Relaxed structures: Si0.625Ge0.375/Si0.8125Ge0.1875 on Si(001)

Each layer is strained to the substrate's lattice, and an alloy is one quasirandom cell.

A superlattice of the two layers (Ge25Si71), relaxed in r2SCAN:
96
Lattice="7.682 0 0 0 7.682 0 0 0 33.1651" pbc="T T T"
Si 0.003 0 0.72
Ge 3.839 0.001 0.723
Si 0.042 3.839 0.702
Ge 3.795 3.839 0.702
Si 5.791 0.022 2.099
Si 1.89 3.841 2.132
Ge 5.791 3.814 2.085
Si 1.891 7.681 2.11
Si 1.903 1.91 3.48
Si 5.778 1.897 3.495
Si 1.904 5.77 3.475
Ge 5.775 5.783 3.502
Si 3.839 1.909 4.814
Si 3.805 5.769 4.837
Si 0.001 1.911 4.877
Si 0.035 5.768 4.889
Ge 3.835 0.003 6.246
Si 0.026 3.842 6.226
Ge 3.809 3.835 6.215
Si 0.005 7.678 6.253
Si 1.894 0.022 7.631
Si 1.893 3.818 7.63
Ge 5.786 3.874 7.627
Si 5.786 7.653 7.629
Si 1.901 1.917 8.992
Ge 5.779 1.895 9.021
Ge 1.929 5.765 9.015
Si 5.753 5.789 9.045
Ge 3.802 1.914 10.401
Si 3.857 5.773 10.41
Ge 0.039 1.914 10.467
Ge 7.664 5.771 10.474
Ge 3.814 3.867 11.823
Si 0.012 0.005 11.888
Si 0.025 3.839 11.859
Ge 3.831 7.661 11.855
Si 5.781 0.027 13.232
Ge 5.781 3.815 13.242
Si 1.902 3.85 13.246
Si 1.903 7.675 13.267
Si 1.919 1.929 14.609
Si 5.762 1.89 14.642
Si 1.913 5.755 14.62
Ge 5.769 5.796 14.644
Si 0.009 1.918 15.991
Si 3.832 1.918 15.985
Si 0.034 5.766 16.019
Si 3.807 5.765 16.002
Si 3.855 3.84 17.343
Si 0.042 0.005 17.362
Si 3.799 0.003 17.351
Si 7.668 3.838 17.354
Ge 1.925 3.835 18.75
Si 5.758 3.862 18.714
Ge 5.758 7.661 18.711
Si 1.924 0.007 18.762
Si 1.926 1.9 20.147
Ge 5.758 1.946 20.13
Si 5.758 5.739 20.114
Si 1.925 5.782 20.133
Si 0.021 1.921 21.508
Si 3.821 1.921 21.523
Si 3.849 5.76 21.487
Si 7.676 5.76 21.473
Si 0.002 3.85 22.847
Si 7.677 7.672 22.846
Si 3.841 3.85 22.865
Si 3.848 7.672 22.864
Si 5.77 3.842 24.222
Si 1.914 3.87 24.204
Si 1.914 7.653 24.204
Si 5.771 7.68 24.222
Ge 1.896 1.924 25.58
Si 5.787 1.917 25.581
Si 1.897 5.758 25.58
Si 5.786 5.764 25.58
Ge 3.87 1.921 26.997
Si 7.657 1.921 26.987
Si 0.002 5.761 26.959
Ge 3.839 5.761 26.966
Si 7.658 3.85 28.331
Si 0.019 7.674 28.327
Si 3.866 3.851 28.384
Si 3.821 7.672 28.381
Ge 1.907 3.843 29.742
Si 5.776 3.872 29.733
Ge 5.775 7.649 29.734
Si 1.905 7.678 29.729
Si 1.907 1.889 31.115
Ge 5.775 1.947 31.137
Si 5.776 5.736 31.149
Si 1.907 5.791 31.126
Si 0.035 1.916 32.524
Si 3.806 1.915 32.476
Si 0.009 5.765 32.516
Si 3.834 5.766 32.468
